Relaxed point defects in Zn2Ge3O8 (P4332)

Each is one defect in a periodic cell, named by the atoms that it adds and removes. Nearby atoms may have rearranged, and its site needn't be the most stable one. Unless it was free, the lattice is the bulk crystal's, which may come from another functional.

One O vacancy (Ge24O63Zn16, charge +2), relaxed in r2SCAN:
103
Lattice="8.2166 8.2166 0 8.2166 0 -8.2166 0 8.2166 -8.2166" pbc="T T T"
Zn 8.236 8.232 -16.42
Zn 10.648 10.53 -14.785
Zn 14.37 14.344 -14.376
Ge 6.972 9.195 -13.376
O 13.168 13.153 -13.444
Ge 13.385 11.334 -13.337
Ge 11.275 13.387 -13.317
O 7.147 7.361 -13.169
O 11.381 11.411 -13.245
Zn 12.231 16.375 -12.27
O 7.475 9.168 -11.514
O 11.023 9.383 -11.525
O 13.104 11.159 -11.469
O 11.145 13.167 -11.499
Ge 7.234 7.108 -11.338
Ge 11.293 11.296 -11.278
O 7.315 5.315 -11.15
O 9.122 7.373 -11.18
O 9.329 11.109 -11.178
O 5.37 7.367 -11.126
Ge 9.332 9.155 -10.985
Zn 10.326 6.108 -10.266
Zn 6.176 10.305 -10.265
Zn 14.353 10.287 -10.277
Zn 10.284 14.41 -10.286
O 7.338 3.279 -9.372
O 7.115 7.083 -9.38
O 11.114 11.37 -9.449
Ge 7.148 5.091 -9.255
Ge 5.126 7.202 -9.301
Ge 13.323 7.185 -9.29
O 7.373 11.503 -9.34
Ge 9.213 3.052 -9.246
O 5.335 5.315 -9.182
O 9.142 9.447 -9.231
Ge 7.17 13.335 -9.243
O 9.125 5.018 -9.137
O 3.307 7.087 -9.1
O 11.497 7.082 -9.079
O 5.306 9.081 -9.056
O 13.455 9.072 -9.065
Ge 9.243 11.307 -9.142
O 9.146 13.255 -9.123
Zn 12.346 12.318 -8.262
Zn 8.181 8.165 -8.101
O 9.275 3.237 -7.403
O 7.372 5.249 -7.374
O 7.394 13.481 -7.355
O 1.248 7.042 -7.291
O 9.443 6.999 -7.282
O 5.064 7.292 -7.324
O 13.234 7.304 -7.298
Ge 13.294 9.283 -7.271
O 9.353 11.502 -7.342
Ge 9.183 5.138 -7.153
Ge 3.077 7.19 -7.213
Ge 11.256 7.214 -7.194
Ge 5.179 9.265 -7.23
O 2.984 5.24 -7.092
O 11.174 5.218 -7.083
O 3.302 9.001 -7.117
O 11.437 9.039 -7.102
Ge 9.21 13.383 -7.128
O 7.009 0.903 -6.965
O 5.02 2.876 -7.026
O 7.033 9.181 -6.971
O 4.936 11.086 -7.012
Zn 10.247 10.25 -6.168
Zn 6.186 6.151 -6.141
O 9.391 4.998 -5.34
O 1.208 5.067 -5.313
O 3.21 6.983 -5.325
O 11.387 6.98 -5.31
O 5.145 1.113 -5.239
O 4.983 4.937 -5.244
O 5.243 9.355 -5.246
Ge 5.145 3.134 -5.148
Ge 3.09 5.171 -5.096
Ge 7.221 9.253 -5.145
O 7.001 2.845 -5.039
O 3.194 3.189 -5.025
O 9.041 9.36 -4.955
O 6.978 11.138 -5.019
O 7.082 7.365 -4.94
Zn 8.198 4.102 -4.109
Zn 4.124 8.173 -4.116
Zn 8.226 12.317 -4.147
O 4.955 2.946 -3.264
O 3.011 4.95 -3.277
O 2.876 1.194 -3.163
O 7.293 9.134 -3.186
Ge 7.195 7.148 -3.123
Ge 9.271 9.206 -3.076
O 1.144 2.976 -2.977
Ge 3.127 3.068 -3.038
O 9.075 7.388 -2.978
O 7.31 5.325 -2.912
O 5.308 7.288 -2.888
O 0.909 1.232 -1.195
O 2.904 3.188 -1.212
O 7.085 7.085 -1.139
O 5.35 5.311 -0.928
Zn 4.145 4.129 -0.053

One Zn vacancy (Ge24O64Zn15, charge -2), loosely relaxed in r2SCAN:
103
Lattice="8.2166 8.2166 0 8.2166 0 -8.2166 0 8.2166 -8.2166" pbc="T T T"
Zn 10.226 10.225 -14.425
Zn 14.435 14.384 -14.399
O 13.193 13.155 -13.468
Ge 7.233 9.231 -13.449
Ge 13.387 11.332 -13.346
Ge 11.304 13.385 -13.316
O 9.045 9.354 -13.174
O 11.403 11.401 -13.247
O 7.078 7.351 -13.139
Zn 12.299 8.202 -12.306
Zn 16.423 12.347 -12.344
Zn 12.305 16.421 -12.302
O 13.156 11.182 -11.457
O 11.183 13.192 -11.493
O 7.3 9.136 -11.401
O 11.089 9.418 -11.404
Ge 7.189 7.172 -11.327
Ge 9.265 9.222 -11.297
Ge 11.334 11.302 -11.263
O 9.079 7.399 -11.174
O 9.355 11.195 -11.192
O 7.302 5.349 -11.13
O 5.304 7.301 -11.084
Zn 10.3 6.174 -10.287
Zn 6.148 10.299 -10.261
Zn 10.252 14.434 -10.267
Zn 14.384 10.252 -10.216
O 7.354 3.294 -9.357
O 9.132 9.46 -9.406
O 11.132 11.41 -9.446
O 7.357 11.509 -9.361
O 7.091 7.089 -9.344
Ge 5.107 7.188 -9.261
Ge 13.348 7.185 -9.281
Ge 9.233 2.985 -9.2
Ge 7.174 5.106 -9.245
Ge 9.238 11.287 -9.202
O 9.136 13.237 -9.153
Ge 7.152 13.347 -9.247
O 9.138 5.032 -9.133
O 5.351 5.303 -9.131
O 3.295 7.078 -9.082
O 11.509 7.073 -9.077
O 13.403 9.077 -9.055
O 5.262 9.078 -9.034
Zn 8.242 8.24 -8.192
Zn 4.127 12.299 -8.229
Zn 12.347 12.305 -8.228
O 9.356 3.259 -7.388
O 7.4 5.261 -7.354
O 9.366 11.481 -7.389
O 7.38 13.403 -7.355
O 1.221 6.99 -7.292
O 9.461 7.028 -7.299
O 5.031 7.3 -7.296
O 13.236 7.278 -7.298
Ge 9.223 5.136 -7.169
Ge 2.984 7.233 -7.202
Ge 11.287 7.23 -7.196
Ge 5.137 9.264 -7.21
Ge 13.401 9.276 -7.23
Ge 9.205 13.401 -7.156
O 3.011 5.224 -7.072
O 11.196 5.241 -7.079
O 3.26 9.045 -7.081
O 11.482 9.044 -7.067
O 6.989 0.922 -6.996
O 5.018 2.884 -7.011
O 7.028 9.131 -6.973
O 5.028 11.088 -7.015
Zn 10.258 10.257 -6.177
Zn 6.174 6.148 -6.135
O 1.207 5.017 -5.332
O 9.419 5.028 -5.344
O 3.203 6.99 -5.305
O 11.412 6.985 -5.301
O 5.224 1.146 -5.206
O 4.983 4.928 -5.231
O 5.241 9.354 -5.237
Ge 5.17 3.101 -5.125
Ge 3.093 5.17 -5.116
Ge 7.231 9.238 -5.146
O 6.991 2.911 -5.013
O 3.193 3.192 -5.025
O 9.045 9.366 -4.952
O 6.987 11.132 -5.021
O 7.074 7.357 -4.924
Zn 8.203 4.126 -4.133
O 2.988 4.982 -3.29
O 2.886 1.206 -3.2
O 4.929 2.987 -3.235
O 7.281 9.136 -3.196
Ge 7.186 7.152 -3.086
O 1.147 3.011 -2.994
Ge 3.103 3.092 -3.047
O 9.078 7.379 -3.03
Ge 9.278 9.205 -3.033
O 7.295 5.32 -2.94
O 5.278 7.294 -2.897
O 0.928 1.222 -1.227
O 2.913 3.204 -1.227
O 7.044 7.042 -1.173
O 5.319 5.276 -0.924

One Zn vacancy (Ge24O64Zn15, charge -1, atomic moments summing to 0.8 μB), loosely relaxed in r2SCAN:
103
Lattice="8.2166 8.2166 0 8.2166 0 -8.2166 0 8.2166 -8.2166" pbc="T T T"
Zn 10.232 10.23 -14.42
Zn 14.425 14.373 -14.392
O 13.191 13.154 -13.468
Ge 7.228 9.236 -13.419
Ge 13.386 11.332 -13.349
Ge 11.303 13.385 -13.319
O 9.042 9.354 -13.177
O 11.404 11.402 -13.248
O 7.072 7.358 -13.147
Zn 12.303 8.205 -12.304
Zn 16.418 12.342 -12.341
Zn 12.306 16.417 -12.305
O 13.154 11.184 -11.46
O 11.185 13.19 -11.497
O 7.296 9.138 -11.401
O 11.091 9.417 -11.406
Ge 7.187 7.168 -11.329
Ge 9.268 9.219 -11.297
Ge 11.333 11.302 -11.265
O 9.076 7.396 -11.182
O 9.353 11.196 -11.193
O 7.3 5.346 -11.132
O 5.301 7.299 -11.087
Zn 10.298 6.185 -10.287
Zn 6.148 10.297 -10.252
Zn 10.26 14.423 -10.281
Zn 14.37 10.26 -10.228
O 7.36 3.283 -9.361
O 9.132 9.455 -9.41
O 11.13 11.411 -9.447
O 7.361 11.513 -9.361
O 7.087 7.085 -9.348
Ge 5.105 7.186 -9.265
Ge 13.349 7.194 -9.278
Ge 9.235 3.018 -9.203
Ge 7.169 5.104 -9.247
Ge 9.24 11.279 -9.208
Ge 7.157 13.347 -9.241
O 9.14 5.032 -9.138
O 5.347 5.3 -9.134
O 3.286 7.069 -9.074
O 11.514 7.075 -9.073
O 9.14 13.248 -9.14
O 5.254 9.074 -9.037
O 13.411 9.083 -9.05
Zn 8.238 8.238 -8.196
Zn 4.13 12.301 -8.229
Zn 12.344 12.306 -8.232
O 9.354 3.258 -7.39
O 7.398 5.254 -7.358
O 9.364 11.47 -7.391
O 7.383 13.408 -7.351
O 1.222 6.994 -7.27
O 9.456 7.025 -7.302
O 5.034 7.296 -7.295
O 13.246 7.293 -7.294
Ge 9.22 5.138 -7.165
Ge 3.017 7.228 -7.198
Ge 11.279 7.226 -7.194
Ge 5.138 9.268 -7.215
Ge 13.371 9.28 -7.228
Ge 9.204 13.367 -7.155
O 2.999 5.226 -7.07
O 11.195 5.241 -7.083
O 3.258 9.042 -7.082
O 11.473 9.043 -7.072
O 6.99 0.932 -6.99
O 5.025 2.886 -7.013
O 7.026 9.131 -6.979
O 5.028 11.09 -7.018
Zn 10.255 10.252 -6.182
Zn 6.184 6.148 -6.136
O 1.201 5.024 -5.331
O 9.418 5.028 -5.343
O 3.192 6.992 -5.304
O 11.412 6.987 -5.305
O 5.225 1.147 -5.214
O 4.977 4.932 -5.235
Ge 7.226 9.24 -5.155
O 5.242 9.352 -5.239
Ge 5.169 3.108 -5.125
Ge 3.091 5.169 -5.109
O 6.992 2.914 -5.024
O 3.189 3.189 -5.025
O 9.044 9.363 -4.963
O 6.988 11.129 -5.021
O 7.074 7.362 -4.919
Zn 8.205 4.129 -4.131
O 2.982 4.977 -3.284
O 2.886 1.2 -3.188
O 4.931 2.983 -3.238
O 7.297 9.139 -3.184
Ge 7.193 7.154 -3.085
Ge 9.279 9.201 -3.068
O 1.147 2.998 -2.988
Ge 3.107 3.091 -3.048
O 9.083 7.381 -3.026
O 7.299 5.323 -2.93
O 5.289 7.302 -2.892
O 0.951 1.218 -1.217
O 2.914 3.188 -1.223
O 7.059 7.056 -1.158
O 5.324 5.287 -0.919

One Ge vacancy (Ge23O64Zn16, charge -4), loosely relaxed in r2SCAN:
103
Lattice="8.2166 8.2166 0 8.2166 0 -8.2166 0 8.2166 -8.2166" pbc="T T T"
Zn 10.247 10.246 -14.357
Zn 14.373 14.367 -14.362
O 13.18 13.155 -13.466
Ge 7.242 9.247 -13.376
Ge 13.348 11.324 -13.361
O 11.409 11.427 -13.306
Ge 11.29 13.347 -13.299
O 7.031 7.366 -13.16
O 9.039 9.311 -13.205
Zn 8.255 12.299 -12.264
Zn 12.301 16.411 -12.319
O 11.135 9.387 -11.471
O 13.135 11.193 -11.53
O 11.19 13.185 -11.48
Ge 7.216 7.164 -11.35
O 7.274 9.124 -11.42
O 9.075 7.366 -11.324
O 9.432 11.144 -11.324
O 7.3 5.326 -11.156
Ge 9.311 9.264 -11.192
O 5.298 7.283 -11.109
Ge 11.284 11.271 -11.117
Zn 10.269 6.269 -10.306
Zn 6.16 10.28 -10.286
Zn 14.278 10.332 -10.262
Zn 10.229 14.319 -10.242
O 7.354 3.294 -9.366
O 7.097 7.081 -9.374
O 9.299 9.242 -9.439
O 11.514 11.224 -9.402
Ge 7.172 5.124 -9.265
Ge 5.099 7.182 -9.289
Ge 13.351 7.197 -9.271
Ge 9.242 3.056 -9.221
O 9.145 5.04 -9.152
O 6.973 11.459 -9.17
Ge 7.201 13.174 -9.215
O 5.362 5.324 -9.128
O 3.277 7.066 -9.085
O 11.515 7.084 -9.07
O 5.219 9.045 -9.059
O 9.054 13.379 -9.086
O 13.481 9.076 -9.026
Zn 4.204 12.312 -8.279
Zn 4.112 4.121 -8.223
Zn 0.023 8.19 -8.192
Zn 8.263 8.367 -8.244
O 9.355 3.253 -7.403
O 7.399 5.246 -7.365
O 1.232 7.045 -7.252
O 9.439 7.024 -7.288
O 5.026 7.284 -7.302
O 13.235 7.316 -7.279
O 7.348 13.533 -7.332
Ge 9.222 5.148 -7.158
Ge 3.027 7.213 -7.192
Ge 11.26 7.221 -7.193
Ge 5.138 9.266 -7.239
Ge 13.348 9.291 -7.214
O 9.167 11.495 -7.179
Ge 9.171 13.249 -7.208
O 11.197 5.237 -7.104
O 2.992 5.254 -7.073
O 3.249 9.041 -7.094
O 7.022 0.929 -6.987
O 5.053 2.894 -6.994
O 11.481 9.031 -7.022
O 7.003 9.073 -6.976
O 5.005 11.079 -7.024
Zn 10.219 10.301 -6.325
Zn 6.187 6.154 -6.142
O 9.402 5.032 -5.341
O 1.196 5.165 -5.31
O 3.239 6.997 -5.312
O 11.401 6.962 -5.299
O 5.248 9.333 -5.262
O 5.242 1.139 -5.233
O 4.971 4.945 -5.233
Ge 7.224 9.247 -5.167
Ge 5.171 3.125 -5.13
Ge 3.054 5.186 -5.112
O 6.993 2.924 -5.012
O 3.173 3.21 -5.03
O 9.045 9.342 -4.971
O 6.968 11.123 -5.029
O 7.082 7.351 -4.908
Zn 8.22 12.355 -4.22
Zn 4.108 8.203 -4.095
O 4.907 2.962 -3.272
O 2.971 4.989 -3.274
O 2.87 1.199 -3.193
O 7.286 9.155 -3.184
Ge 3.097 3.098 -3.072
Ge 7.193 7.136 -3.078
Ge 9.262 9.208 -3.097
O 1.124 2.987 -2.989
O 9.082 7.392 -2.978
O 7.293 5.318 -2.912
O 5.303 7.301 -2.886
O 0.913 1.237 -1.202
O 2.914 3.197 -1.242
O 7.075 7.143 -1.157
O 5.348 5.367 -0.92

One Ge vacancy (Ge23O64Zn16, charge -3, atomic moments summing to 0.9 μB), loosely relaxed in r2SCAN:
103
Lattice="8.2166 8.2166 0 8.2166 0 -8.2166 0 8.2166 -8.2166" pbc="T T T"
Zn 10.253 10.257 -14.363
Zn 14.384 14.365 -14.356
O 13.18 13.158 -13.462
Ge 7.238 9.247 -13.382
Ge 13.349 11.328 -13.355
O 11.406 11.427 -13.283
Ge 11.291 13.355 -13.295
O 7.056 7.365 -13.15
O 9.041 9.313 -13.209
Zn 12.317 8.197 -12.311
Zn 8.254 12.302 -12.273
Zn 12.302 16.411 -12.319
O 11.129 9.39 -11.455
O 13.14 11.195 -11.519
O 11.189 13.189 -11.476
O 7.287 9.138 -11.412
Ge 7.209 7.18 -11.336
O 9.083 7.401 -11.253
O 9.422 11.148 -11.3
Ge 9.305 9.289 -11.25
O 7.31 5.347 -11.144
O 5.303 7.296 -11.103
Ge 11.293 11.284 -11.116
Zn 10.287 6.237 -10.303
Zn 6.141 10.292 -10.281
Zn 14.293 10.326 -10.262
Zn 10.23 14.329 -10.245
O 7.355 3.298 -9.367
O 7.098 7.095 -9.362
O 9.279 9.255 -9.434
O 11.466 11.235 -9.391
Ge 7.175 5.126 -9.256
Ge 5.093 7.189 -9.283
Ge 13.351 7.19 -9.275
Ge 9.242 3.054 -9.218
O 7.018 11.446 -9.178
Ge 7.192 13.171 -9.227
O 9.146 5.041 -9.148
O 5.365 5.333 -9.13
O 3.273 7.071 -9.081
O 11.514 7.088 -9.073
O 5.217 9.051 -9.053
O 9.062 13.356 -9.092
O 13.487 9.069 -9.032
Zn 4.188 12.311 -8.272
Zn 4.129 4.117 -8.236
Zn 0.017 8.197 -8.202
Zn 8.243 8.337 -8.222
O 9.354 3.254 -7.4
O 7.401 5.252 -7.362
O 1.229 7.047 -7.254
O 9.443 7.032 -7.301
O 5.022 7.289 -7.295
O 13.241 7.31 -7.281
O 7.356 13.514 -7.334
Ge 9.223 5.147 -7.156
Ge 3.032 7.219 -7.191
Ge 11.269 7.215 -7.193
Ge 5.132 9.274 -7.234
Ge 13.354 9.286 -7.222
O 9.202 11.489 -7.203
Ge 9.181 13.305 -7.233
O 2.98 5.248 -7.085
O 11.194 5.24 -7.1
O 3.244 9.043 -7.088
O 7.025 0.924 -6.989
O 5.052 2.889 -7
O 11.482 9.03 -7.041
O 7.003 9.091 -6.977
O 4.998 11.084 -7.018
Zn 10.242 10.276 -6.291
Zn 6.185 6.153 -6.141
O 9.404 5.037 -5.34
O 1.185 5.089 -5.345
O 3.214 6.987 -5.31
O 11.4 6.968 -5.3
O 5.244 9.335 -5.258
O 5.246 1.132 -5.238
O 4.965 4.939 -5.245
Ge 7.216 9.245 -5.162
Ge 5.175 3.119 -5.137
Ge 3.059 5.171 -5.126
O 6.996 2.92 -5.016
O 3.171 3.198 -5.043
O 9.042 9.355 -4.98
O 6.97 11.126 -5.037
O 7.084 7.353 -4.915
Zn 8.196 12.352 -4.183
O 4.903 2.964 -3.28
O 2.957 4.979 -3.293
O 2.867 1.197 -3.198
O 7.289 9.152 -3.188
Ge 3.094 3.09 -3.074
Ge 7.193 7.132 -3.085
Ge 9.261 9.207 -3.096
O 1.122 2.983 -2.988
O 9.08 7.391 -2.984
O 7.294 5.314 -2.916
O 5.303 7.296 -2.889
O 0.914 1.236 -1.203
O 2.911 3.199 -1.246
O 7.079 7.121 -1.157
O 5.343 5.354 -0.922

One interstitial Zn atom (Ge24O64Zn17, charge +2), relaxed in r2SCAN:
105
Lattice="8.2166 8.2166 0 8.2166 0 -8.2166 0 8.2166 -8.2166" pbc="T T T"
Zn 8.177 8.208 -16.372
Zn 12.355 12.346 -16.41
Zn 14.38 14.365 -14.35
Zn 10.212 10.279 -14.344
O 13.168 13.151 -13.458
Ge 7.207 9.244 -13.368
Ge 13.368 11.34 -13.336
Ge 11.285 13.382 -13.306
O 9.027 9.339 -13.165
O 11.394 11.4 -13.235
O 7.056 7.361 -13.137
Zn 12.302 8.208 -12.255
Zn 16.386 12.357 -12.34
Zn 12.317 16.389 -12.333
O 13.135 11.183 -11.463
O 11.191 13.178 -11.487
O 7.278 9.132 -11.386
O 11.08 9.412 -11.392
Ge 7.176 7.159 -11.326
Ge 9.262 9.211 -11.28
Ge 11.316 11.292 -11.251
O 9.049 7.391 -11.17
O 9.338 11.189 -11.175
O 7.275 5.337 -11.104
O 5.286 7.306 -11.068
Zn 10.267 6.215 -10.264
Zn 6.169 10.315 -10.264
Zn 10.25 14.354 -10.302
Zn 14.311 10.275 -10.249
O 9.121 9.446 -9.399
O 11.113 11.403 -9.434
O 7.324 3.267 -9.348
Ge 5.124 7.13 -9.258
O 7.052 7.087 -9.32
Ge 13.307 7.19 -9.26
O 7.347 11.5 -9.326
Ge 9.17 3.085 -9.2
Ge 7.135 5.095 -9.229
Zn 3.066 9.246 -9.226
Ge 9.233 11.264 -9.198
Ge 7.145 13.319 -9.229
O 9.126 5.013 -9.138
O 5.306 5.283 -9.11
O 11.489 7.079 -9.06
O 3.257 7.168 -9.094
O 9.126 13.247 -9.119
O 5.142 9.108 -9.039
O 13.449 9.071 -9.025
Zn 8.257 8.225 -8.194
Zn 12.314 12.267 -8.209
O 9.346 3.246 -7.391
O 7.378 5.237 -7.353
O 9.344 11.476 -7.378
O 1.228 7.024 -7.291
O 9.433 7.009 -7.286
O 5.007 7.302 -7.288
O 13.231 7.295 -7.282
O 7.376 13.471 -7.345
Ge 11.254 7.221 -7.179
O 3.202 9.052 -7.153
Ge 5.179 9.271 -7.171
Ge 13.335 9.274 -7.208
Ge 9.198 5.137 -7.133
O 11.172 5.238 -7.072
O 2.974 5.257 -7.074
Ge 3.037 7.185 -7.117
O 11.455 9.038 -7.069
Ge 9.187 13.349 -7.145
O 7.004 0.933 -6.97
O 5.009 2.877 -6.995
O 7.026 9.126 -6.988
O 5.004 11.081 -7.01
Zn 10.252 10.258 -6.204
Zn 6.182 6.131 -6.116
O 1.192 5.033 -5.323
O 9.402 5.016 -5.322
O 3.184 7.002 -5.271
O 11.379 6.985 -5.294
O 5.225 1.138 -5.224
O 4.943 4.933 -5.224
Ge 7.216 9.243 -5.16
O 5.224 9.334 -5.243
Ge 5.165 3.112 -5.122
Ge 3.067 5.174 -5.082
O 6.976 2.911 -4.999
O 3.159 3.181 -4.999
O 9.044 9.359 -4.971
O 6.973 11.118 -5.019
O 7.075 7.368 -4.917
Zn 8.193 4.121 -4.106
O 2.949 4.985 -3.254
O 4.906 2.964 -3.232
O 7.299 9.15 -3.169
O 2.877 1.161 -3.087
Ge 3.096 3.139 -3.072
Ge 7.175 7.145 -3.097
Ge 9.226 9.213 -3.125
O 1.127 2.967 -2.954
O 7.295 5.334 -2.897
O 5.302 7.3 -2.864
O 9.065 7.403 -2.949
O 2.93 3.103 -1.204
O 0.99 1.218 -1.147
O 7.074 7.085 -1.122
O 5.325 5.305 -0.918

One interstitial Ge atom (Ge25O64Zn16, charge +4), relaxed in r2SCAN:
105
Lattice="8.2166 8.2166 0 8.2166 0 -8.2166 0 8.2166 -8.2166" pbc="T T T"
Zn 10.19 10.288 -14.382
Zn 14.328 14.445 -14.287
O 13.185 13.137 -13.465
Ge 7.218 9.253 -13.385
O 11.45 11.382 -13.263
Ge 13.351 11.352 -13.257
Ge 11.286 13.399 -13.318
O 9.041 9.367 -13.166
O 7.111 7.366 -13.144
Zn 8.266 4.202 -12.26
Zn 12.298 8.191 -12.299
Zn 12.31 16.42 -12.31
O 11.193 13.158 -11.491
O 7.303 9.146 -11.396
O 11.102 9.436 -11.4
O 13.192 11.176 -11.44
Ge 7.187 7.165 -11.323
Ge 9.276 9.196 -11.308
O 9.071 7.392 -11.17
Ge 11.35 11.297 -11.243
O 7.262 5.344 -11.124
O 5.304 7.318 -11.095
O 9.331 11.213 -11.143
Zn 10.285 6.179 -10.288
Zn 6.067 10.222 -10.338
Zn 10.296 14.405 -10.297
Zn 14.394 10.272 -10.193
O 7.362 3.29 -9.354
O 9.132 9.458 -9.409
O 11.154 11.417 -9.4
O 7.074 7.093 -9.342
Ge 5.101 7.18 -9.291
Ge 13.304 7.199 -9.277
Ge 7.134 13.351 -9.337
Ge 9.235 3.053 -9.211
Ge 7.16 5.103 -9.237
Ge 9.337 11.243 -9.242
O 9.138 5.032 -9.139
O 5.337 5.322 -9.122
O 11.499 7.06 -9.072
O 7.24 11.437 -9.108
O 9.084 13.193 -9.084
O 3.274 7.086 -9.049
O 5.247 9.079 -9.028
O 13.473 9.058 -9.043
Zn 12.26 4.157 -8.309
Zn 8.31 8.153 -8.266
Zn 8.201 0.08 -8.216
Zn 4.187 4.11 -8.201
O 9.35 3.256 -7.398
O 7.396 5.245 -7.364
O 1.183 7.048 -7.309
O 9.451 7.015 -7.262
O 5.045 7.344 -7.274
O 13.253 7.288 -7.304
O 9.107 11.348 -7.329
Ge 9.209 5.128 -7.16
Ge 3.025 7.244 -7.189
Ge 11.272 7.215 -7.189
Ge 5.039 9.245 -7.243
Ge 13.36 9.277 -7.22
Ge 7.188 11.297 -7.188
O 7.327 13.217 -7.242
O 2.925 5.224 -7.105
O 11.198 5.233 -7.075
O 11.473 9.035 -7.115
O 3.222 9.086 -7.069
O 5.268 11.158 -7.138
Ge 9.241 13.447 -7.136
O 7.016 0.92 -6.983
O 5.026 2.874 -7.017
O 7.137 9.378 -7.048
Zn 6.162 6.084 -6.18
Zn 10.335 10.178 -6.115
O 1.191 5.025 -5.351
O 4.948 4.934 -5.259
O 9.429 5.015 -5.338
O 3.183 6.995 -5.329
O 11.426 6.987 -5.306
O 5.293 9.402 -5.294
O 7.047 11.246 -5.27
O 5.239 1.133 -5.241
Ge 5.167 3.112 -5.144
Ge 3.09 5.168 -5.089
Ge 7.243 9.148 -5.136
O 6.981 2.909 -5.025
O 3.178 3.195 -5.038
O 7.067 7.331 -4.977
O 9.028 9.354 -4.97
Zn 8.217 4.094 -4.187
O 4.925 3.007 -3.257
O 2.95 4.965 -3.285
O 2.878 1.197 -3.208
O 7.273 9.154 -3.235
Ge 3.105 3.081 -3.057
Ge 7.188 7.135 -3.134
Ge 9.29 9.21 -3.071
O 1.124 2.966 -2.984
O 9.049 7.383 -2.978
O 7.309 5.292 -2.938
O 5.327 7.292 -2.887
O 0.905 1.23 -1.214
O 2.904 3.157 -1.235
O 7.104 7.036 -1.115
O 5.348 5.301 -0.916

One interstitial Ge atom (Ge25O64Zn16, charge +2), loosely relaxed in r2SCAN:
105
Lattice="8.2166 8.2166 0 8.2166 0 -8.2166 0 8.2166 -8.2166" pbc="T T T"
Zn 10.247 10.25 -14.479
Ge 14.591 14.28 -14.338
Ge 7.268 9.339 -13.436
Ge 13.327 11.263 -13.416
Ge 11.194 13.372 -13.355
O 13.05 13.087 -13.312
O 7.172 7.491 -13.17
O 9.077 9.406 -13.195
O 11.354 11.354 -13.235
O 11.232 13.204 -11.491
Ge 7.266 7.24 -11.353
O 7.322 9.172 -11.4
O 11.128 9.371 -11.405
O 13.158 11.253 -11.437
Ge 9.303 9.215 -11.318
Ge 11.297 11.223 -11.284
Zn 13.339 13.349 -11.325
O 7.218 5.365 -11.214
O 5.297 7.242 -11.166
O 9.113 7.392 -11.205
O 9.376 11.195 -11.225
Zn 10.353 6.195 -10.308
Zn 14.404 10.25 -10.253
Zn 6.158 10.36 -10.315
Zn 10.263 14.471 -10.321
O 11.157 11.383 -9.475
O 7.367 3.324 -9.418
O 7.085 7.106 -9.395
O 9.165 9.447 -9.439
O 7.395 11.521 -9.423
Ge 7.198 13.338 -9.371
Ge 9.255 3.069 -9.27
O 5.337 5.293 -9.281
Ge 13.359 7.191 -9.322
Ge 5.124 7.284 -9.297
Ge 7.206 5.133 -9.24
O 9.131 5.072 -9.19
Ge 9.266 11.266 -9.242
O 9.203 13.236 -9.233
O 3.32 7.109 -9.142
O 11.548 7.065 -9.066
O 5.262 9.13 -9.113
O 13.476 9.064 -9.062
Zn 12.345 12.286 -8.252
Zn 8.265 8.266 -8.206
O 7.483 13.5 -7.533
O 9.348 3.28 -7.447
O 7.385 5.279 -7.394
O 1.26 7.043 -7.389
O 5.062 7.321 -7.37
O 9.385 11.482 -7.435
O 9.467 7.025 -7.327
Ge 3.066 7.254 -7.253
O 13.336 7.27 -7.291
Ge 5.143 9.318 -7.287
Ge 9.291 13.367 -7.256
Ge 9.212 5.152 -7.197
O 3.017 5.271 -7.156
Ge 11.292 7.218 -7.2
O 3.273 9.069 -7.159
Ge 13.392 9.287 -7.247
O 5.057 2.891 -7.062
O 11.197 5.228 -7.093
O 11.519 9.026 -7.087
O 5.002 11.138 -7.062
O 7.059 0.955 -7.034
O 7.014 9.185 -7.04
Zn 6.182 6.182 -6.161
Zn 10.292 10.265 -6.233
O 9.37 5.038 -5.365
O 1.218 5.066 -5.422
O 3.204 7.014 -5.382
O 5.279 1.165 -5.273
O 4.972 4.964 -5.3
O 11.422 6.973 -5.322
O 5.221 9.361 -5.285
Ge 5.171 3.149 -5.18
Ge 3.094 5.198 -5.158
Ge 7.237 9.281 -5.221
O 6.996 2.961 -5.07
O 3.202 3.219 -5.081
O 6.939 11.153 -5.051
O 7.091 7.407 -4.995
O 9.05 9.407 -5.023
Zn 12.295 8.266 -4.17
Zn 8.233 12.356 -4.235
Zn 8.197 4.119 -4.138
Zn 4.097 8.168 -4.136
O 4.941 3.014 -3.301
O 2.979 5.001 -3.341
O 2.893 1.237 -3.236
Ge 7.204 7.198 -3.179
O 7.306 9.169 -3.246
Ge 3.123 3.121 -3.101
O 9.091 7.429 -3.057
Ge 9.291 9.248 -3.144
O 1.139 3.018 -3.033
O 7.315 5.375 -3
O 5.321 7.316 -2.925
O 0.925 1.259 -1.262
O 2.911 3.235 -1.283
O 7.117 7.113 -1.214
O 5.379 5.318 -0.973
Zn 4.135 4.134 -0.097
Zn 0.034 0.045 -0.045
